Relaxed structures from a DFT study of C (Fd-3m); under a constant hydrostatic pressure of 8 GPa, in shear on (111) along [11-2]

They can include metastable forms, forms that only their symmetry keeps from distorting, and reference structures, such as a clean host or a free molecule. Many lattices were held, and may come from another functional.

The crystal (C), relaxed in r2SCAN with the lattice free, under a hydrostatic pressure of 8 GPa:
{"group": "Fd-3m", "origin": 2, "cell": {"a": 3.538}, "sites": [["C", "8a", 0.125, 0.125, 0.125]]}

The crystal (C), relaxed in r2SCAN with its shear strain held at 1.4% and its other strains free, under a hydrostatic pressure of 8 GPa:
{"group": "C2/m", "cell": {"a": 4.315, "b": 2.504, "c": 2.518, "beta": 125.48}, "sites": [["C", "4i", 0.1249, 0.5, 0.8749]]}

The crystal (C), relaxed in r2SCAN with its shear strain held at 3.5% and its other strains free, under a hydrostatic pressure of 8 GPa:
{"group": "C2/m", "cell": {"a": 4.289, "b": 2.506, "c": 2.543, "beta": 125.86}, "sites": [["C", "4i", 0.1248, 0.5, 0.8747]]}

The crystal (C), relaxed in r2SCAN with its shear strain held at 7% and its other strains free, under a hydrostatic pressure of 8 GPa:
{"group": "C2/m", "cell": {"a": 4.253, "b": 2.511, "c": 2.587, "beta": 126.59}, "sites": [["C", "4i", 0.1246, 0.5, 0.8746]]}

The crystal (C), relaxed in r2SCAN with its shear strain held at 10.5% and its other strains free, under a hydrostatic pressure of 8 GPa:
{"group": "C2/m", "cell": {"a": 4.225, "b": 2.515, "c": 2.632, "beta": 127.45}, "sites": [["C", "4i", 0.1244, 0.5, 0.8746]]}

The crystal (C), relaxed in r2SCAN with its shear strain held at 14% and its other strains free, under a hydrostatic pressure of 8 GPa:
{"group": "C2/m", "cell": {"a": 4.204, "b": 2.52, "c": 2.679, "beta": 128.4}, "sites": [["C", "4i", 0.1241, 0.5, 0.8745]]}

The crystal (C), relaxed in r2SCAN with its shear strain held at 17.5% and its other strains free, under a hydrostatic pressure of 8 GPa:
{"group": "C2/m", "cell": {"a": 4.19, "b": 2.523, "c": 2.728, "beta": 129.42}, "sites": [["C", "4i", 0.1239, 0.5, 0.8746]]}

The crystal (C), relaxed in r2SCAN with its shear strain held at 21% and its other strains free, under a hydrostatic pressure of 8 GPa:
{"group": "C2/m", "cell": {"a": 4.184, "b": 2.529, "c": 2.779, "beta": 130.5}, "sites": [["C", "4i", 0.1236, 0.5, 0.8746]]}

The crystal (C), relaxed in r2SCAN with its shear strain held at 24.5% and its other strains free, under a hydrostatic pressure of 8 GPa:
{"group": "C2/m", "cell": {"a": 4.185, "b": 2.53, "c": 2.831, "beta": 131.63}, "sites": [["C", "4i", 0.1233, 0.5, 0.8746]]}

The crystal (C), relaxed in r2SCAN with its shear strain held at 28% and its other strains free, under a hydrostatic pressure of 8 GPa:
{"group": "C2/m", "cell": {"a": 4.192, "b": 2.532, "c": 2.884, "beta": 132.79}, "sites": [["C", "4i", 0.1227, 0.5, 0.8741]]}

The crystal (C), relaxed in r2SCAN with its shear strain held at 31.5% and its other strains free, under a hydrostatic pressure of 8 GPa:
{"group": "C2/m", "cell": {"a": 4.205, "b": 2.533, "c": 2.939, "beta": 133.96}, "sites": [["C", "4i", 0.1221, 0.5, 0.8737]]}

The crystal (C), relaxed in r2SCAN with its shear strain held at 34.12% and its other strains free, under a hydrostatic pressure of 8 GPa:
{"group": "C2/m", "cell": {"a": 4.209, "b": 2.529, "c": 2.984, "beta": 134.52}, "sites": [["C", "4i", 0.1223, 0.5, 0.8799]]}

The crystal (C), relaxed in r2SCAN with its shear strain held at 33.25% and its other strains free, under a hydrostatic pressure of 8 GPa:
{"group": "C2/m", "cell": {"a": 4.21, "b": 2.532, "c": 2.968, "beta": 134.43}, "sites": [["C", "4i", 0.122, 0.5, 0.8761]]}

The crystal (C), relaxed in r2SCAN with its shear strain held at 32.6% and its other strains free, under a hydrostatic pressure of 8 GPa:
{"group": "C2/m", "cell": {"a": 4.208, "b": 2.533, "c": 2.957, "beta": 134.25}, "sites": [["C", "4i", 0.122, 0.5, 0.8754]]}

The crystal (C), relaxed in PBEsol with the lattice free, under a hydrostatic pressure of 8 GPa:
{"group": "Fd-3m", "origin": 2, "cell": {"a": 3.534}, "sites": [["C", "8a", 0.125, 0.125, 0.125]]}

The crystal (C), relaxed in PBEsol with its shear strain held at 1.4% and its other strains free, under a hydrostatic pressure of 8 GPa:
{"group": "C2/m", "cell": {"a": 4.31, "b": 2.501, "c": 2.515, "beta": 125.49}, "sites": [["C", "4i", 0.1249, 0.5, 0.8748]]}

The crystal (C), relaxed in PBEsol with its shear strain held at 3.5% and its other strains free, under a hydrostatic pressure of 8 GPa:
{"group": "C2/m", "cell": {"a": 4.284, "b": 2.504, "c": 2.54, "beta": 125.87}, "sites": [["C", "4i", 0.1247, 0.5, 0.8746]]}

The crystal (C), relaxed in PBEsol with its shear strain held at 7% and its other strains free, under a hydrostatic pressure of 8 GPa:
{"group": "C2/m", "cell": {"a": 4.247, "b": 2.509, "c": 2.583, "beta": 126.61}, "sites": [["C", "4i", 0.1244, 0.5, 0.8743]]}

The crystal (C), relaxed in PBEsol with its shear strain held at 10.5% and its other strains free, under a hydrostatic pressure of 8 GPa:
{"group": "C2/m", "cell": {"a": 4.218, "b": 2.514, "c": 2.627, "beta": 127.48}, "sites": [["C", "4i", 0.1241, 0.5, 0.8741]]}

The crystal (C), relaxed in PBEsol with its shear strain held at 14% and its other strains free, under a hydrostatic pressure of 8 GPa:
{"group": "C2/m", "cell": {"a": 4.196, "b": 2.52, "c": 2.674, "beta": 128.43}, "sites": [["C", "4i", 0.1238, 0.5, 0.8739]]}

The crystal (C), relaxed in PBEsol with its shear strain held at 17.5% and its other strains free, under a hydrostatic pressure of 8 GPa:
{"group": "C2/m", "cell": {"a": 4.181, "b": 2.525, "c": 2.722, "beta": 129.47}, "sites": [["C", "4i", 0.1234, 0.5, 0.8738]]}

The crystal (C), relaxed in PBEsol with its shear strain held at 21% and its other strains free, under a hydrostatic pressure of 8 GPa:
{"group": "C2/m", "cell": {"a": 4.173, "b": 2.529, "c": 2.771, "beta": 130.56}, "sites": [["C", "4i", 0.123, 0.5, 0.8737]]}

The crystal (C), relaxed in PBEsol with its shear strain held at 24.5% and its other strains free, under a hydrostatic pressure of 8 GPa:
{"group": "C2/m", "cell": {"a": 4.172, "b": 2.532, "c": 2.822, "beta": 131.7}, "sites": [["C", "4i", 0.1224, 0.5, 0.8733]]}

The crystal (C), relaxed in PBEsol with its shear strain held at 28% and its other strains free, under a hydrostatic pressure of 8 GPa:
{"group": "C2/m", "cell": {"a": 4.176, "b": 2.535, "c": 2.873, "beta": 132.87}, "sites": [["C", "4i", 0.1217, 0.5, 0.8725]]}

The crystal (C), relaxed in PBEsol with its shear strain held at 38.5% and its other strains free, under a hydrostatic pressure of 8 GPa:
{"group": "C2/m", "cell": {"a": 4.197, "b": 2.528, "c": 2.918, "beta": 133.61}, "sites": [["C", "4i", 0.2495, 0, 0.3688]]}

The crystal (C), relaxed in PBEsol with its shear strain held at 40.25% and its other strains free, under a hydrostatic pressure of 8 GPa:
{"group": "C2/m", "cell": {"a": 4.198, "b": 2.528, "c": 2.897, "beta": 133.05}, "sites": [["C", "4i", 0.2499, 0, 0.3688]]}

The crystal (C), relaxed in PBEsol with its shear strain held at 39.38% and its other strains free, under a hydrostatic pressure of 8 GPa:
{"group": "C2/m", "cell": {"a": 4.197, "b": 2.529, "c": 2.907, "beta": 133.33}, "sites": [["C", "4i", 0.2498, 0, 0.3689]]}

The crystal (C), relaxed in PBEsol with its shear strain held at 36.75% and its other strains free, under a hydrostatic pressure of 8 GPa:
{"group": "C2/m", "cell": {"a": 4.198, "b": 2.531, "c": 2.939, "beta": 134.2}, "sites": [["C", "4i", 0.2494, 0, 0.3692]]}

The crystal (C), relaxed in PBEsol with its shear strain held at 37.62% and its other strains free, under a hydrostatic pressure of 8 GPa:
{"group": "C2/m", "cell": {"a": 4.198, "b": 2.532, "c": 2.928, "beta": 133.92}, "sites": [["C", "4i", 0.2495, 0, 0.3692]]}

The crystal (C), relaxed in PBEsol with its shear strain held at 35.88% and its other strains free, under a hydrostatic pressure of 8 GPa:
{"group": "C2/m", "cell": {"a": 4.199, "b": 2.533, "c": 2.95, "beta": 134.49}, "sites": [["C", "4i", 0.2494, 0, 0.3693]]}

The crystal (C), relaxed in PBEsol with its shear strain held at 35% and its other strains free, under a hydrostatic pressure of 8 GPa:
{"group": "C2/m", "cell": {"a": 4.192, "b": 2.527, "c": 2.971, "beta": 134.46}, "sites": [["C", "4i", 0.2398, 0.5, 0.6188]]}

The crystal (C), relaxed in PBEsol with its shear strain held at 31.5% and its other strains free, under a hydrostatic pressure of 8 GPa:
{"group": "C2/m", "cell": {"a": 4.186, "b": 2.536, "c": 2.926, "beta": 134.04}, "sites": [["C", "4i", 0.1209, 0.5, 0.8718]]}

The crystal (C), relaxed in RPBE with the lattice free, under a hydrostatic pressure of 8 GPa:
{"group": "Fd-3m", "origin": 2, "cell": {"a": 3.566}, "sites": [["C", "8b", 0.125, 0.125, 0.625]]}

The crystal (C), relaxed in RPBE with its shear strain held at 1.4% and its other strains free, under a hydrostatic pressure of 8 GPa:
{"group": "C2/m", "cell": {"a": 4.349, "b": 2.523, "c": 2.538, "beta": 125.48}, "sites": [["C", "4i", 0.1249, 0.5, 0.8749]]}

The crystal (C), relaxed in RPBE with its shear strain held at 3.5% and its other strains free, under a hydrostatic pressure of 8 GPa:
{"group": "C2/m", "cell": {"a": 4.323, "b": 2.526, "c": 2.563, "beta": 125.86}, "sites": [["C", "4i", 0.1248, 0.5, 0.8747]]}

The crystal (C), relaxed in RPBE with its shear strain held at 7% and its other strains free, under a hydrostatic pressure of 8 GPa:
{"group": "C2/m", "cell": {"a": 4.286, "b": 2.531, "c": 2.607, "beta": 126.6}, "sites": [["C", "4i", 0.1246, 0.5, 0.8745]]}

The crystal (C), relaxed in RPBE with its shear strain held at 10.5% and its other strains free, under a hydrostatic pressure of 8 GPa:
{"group": "C2/m", "cell": {"a": 4.257, "b": 2.535, "c": 2.652, "beta": 127.45}, "sites": [["C", "4i", 0.1244, 0.5, 0.8745]]}

The crystal (C), relaxed in RPBE with its shear strain held at 14% and its other strains free, under a hydrostatic pressure of 8 GPa:
{"group": "C2/m", "cell": {"a": 4.236, "b": 2.54, "c": 2.7, "beta": 128.4}, "sites": [["C", "4i", 0.1241, 0.5, 0.8745]]}

The crystal (C), relaxed in RPBE with its shear strain held at 17.5% and its other strains free, under a hydrostatic pressure of 8 GPa:
{"group": "C2/m", "cell": {"a": 4.222, "b": 2.544, "c": 2.749, "beta": 129.43}, "sites": [["C", "4i", 0.1238, 0.5, 0.8745]]}

The crystal (C), relaxed in RPBE with its shear strain held at 21% and its other strains free, under a hydrostatic pressure of 8 GPa:
{"group": "C2/m", "cell": {"a": 4.215, "b": 2.549, "c": 2.8, "beta": 130.51}, "sites": [["C", "4i", 0.1235, 0.5, 0.8745]]}

The crystal (C), relaxed in RPBE with its shear strain held at 24.5% and its other strains free, under a hydrostatic pressure of 8 GPa:
{"group": "C2/m", "cell": {"a": 4.216, "b": 2.551, "c": 2.852, "beta": 131.64}, "sites": [["C", "4i", 0.1232, 0.5, 0.8744]]}

The crystal (C), relaxed in RPBE with its shear strain held at 28% and its other strains free, under a hydrostatic pressure of 8 GPa:
{"group": "C2/m", "cell": {"a": 4.222, "b": 2.554, "c": 2.905, "beta": 132.81}, "sites": [["C", "4i", 0.1225, 0.5, 0.8738]]}

The crystal (C), relaxed in RPBE with its shear strain held at 31.5% and its other strains free, under a hydrostatic pressure of 8 GPa:
{"group": "C2/m", "cell": {"a": 4.233, "b": 2.553, "c": 2.958, "beta": 133.99}, "sites": [["C", "4i", 0.1219, 0.5, 0.8733]]}

The crystal (C), relaxed in RPBE with its shear strain held at 35% and its other strains free, under a hydrostatic pressure of 8 GPa:
{"group": "C2/m", "cell": {"a": 4.251, "b": 2.552, "c": 2.999, "beta": 134.83}, "sites": [["C", "4i", 0.2481, 0.5, 0.6269]]}

The crystal (C), relaxed in RPBE with its shear strain held at 34.12% and its other strains free, under a hydrostatic pressure of 8 GPa:
{"group": "C2/m", "cell": {"a": 4.237, "b": 2.547, "c": 3.005, "beta": 134.49}, "sites": [["C", "4i", 0.1222, 0.5, 0.8809]]}

The crystal (C), relaxed in RPBE with its shear strain held at 33.25% and its other strains free, under a hydrostatic pressure of 8 GPa:
{"group": "C2/m", "cell": {"a": 4.238, "b": 2.552, "c": 2.988, "beta": 134.46}, "sites": [["C", "4i", 0.1217, 0.5, 0.8759]]}

The crystal (C), relaxed in RPBE with its shear strain held at 32.52% and its other strains free, under a hydrostatic pressure of 8 GPa:
{"group": "C2/m", "cell": {"a": 4.235, "b": 2.553, "c": 2.975, "beta": 134.26}, "sites": [["C", "4i", 0.1218, 0.5, 0.8748]]}
